Relaxed point defects in K2HgTe (Fm-3m)

Each is one defect in a periodic cell, named by the atoms that it adds and removes. Nearby atoms may have rearranged, and its site needn't be the most stable one. Unless it was free, the lattice is the bulk crystal's, which may come from another functional.

One Te vacancy (Hg16K32Te15), relaxed in r2SCAN+rVV10:
63
Lattice="-8.1953 8.1953 -8.1953 8.1953 8.1953 -8.1953 8.1953 -8.1953 -8.1953" pbc="T T T"
K 6.155 6.155 -18.438
Te 4.1 4.1 -16.391
Hg 8.195 4.098 -16.391
Hg 4.098 8.195 -16.391
K 6.148 2.041 -14.35
K 10.243 2.041 -14.35
K 2.079 2.079 -14.312
K 2.041 6.148 -14.35
K 6.155 6.155 -14.343
K 2.041 10.243 -14.35
Hg 0 0 -12.386
Te 4.1 0 -12.29
Hg 8.195 0 -12.293
Te 12.29 0 -12.29
Te 0 4.1 -12.29
Hg 4.098 4.098 -12.293
Te 8.195 4.095 -12.296
Hg 0 8.195 -12.293
Te 4.095 8.195 -12.296
Te 0 12.29 -12.29
K 6.116 6.116 -10.274
K 2.041 -2.041 -10.243
K 6.155 -2.047 -10.236
K 10.236 -2.047 -10.236
K -2.041 2.041 -10.243
K 2.041 2.041 -10.243
K 6.155 2.047 -10.236
K 10.236 2.047 -10.236
K -2.047 6.155 -10.236
K 2.047 6.155 -10.236
K -2.047 10.236 -10.236
K 2.047 10.236 -10.236
Hg 8.195 -4.191 -8.195
Te 4.095 -4.095 -8.195
Te 0 0 -8.195
Hg 4.098 0 -8.195
Te 8.195 0 -8.195
Te -4.095 4.095 -8.195
Hg 0 4.098 -8.195
Te 4.095 4.095 -8.195
Hg 8.195 4.191 -8.195
Hg -4.191 8.195 -8.195
Te 0 8.195 -8.195
Hg 4.191 8.195 -8.195
K 6.155 -2.047 -6.155
K 6.155 2.047 -6.155
K -2.047 6.155 -6.155
K 2.047 6.155 -6.155
K 6.116 -6.116 -6.116
K 2.041 -2.041 -6.148
K -2.041 2.041 -6.148
K 2.041 2.041 -6.148
K -6.116 6.116 -6.116
K 6.116 6.116 -6.116
Hg 4.098 -4.098 -4.098
Te 4.1 0 -4.1
Hg -4.098 4.098 -4.098
Te 0 4.1 -4.1
Hg 4.098 4.098 -4.098
Hg 0 0 -4.005
K 2.079 -2.079 -2.079
K -2.079 2.079 -2.079
K 2.079 2.079 -2.079
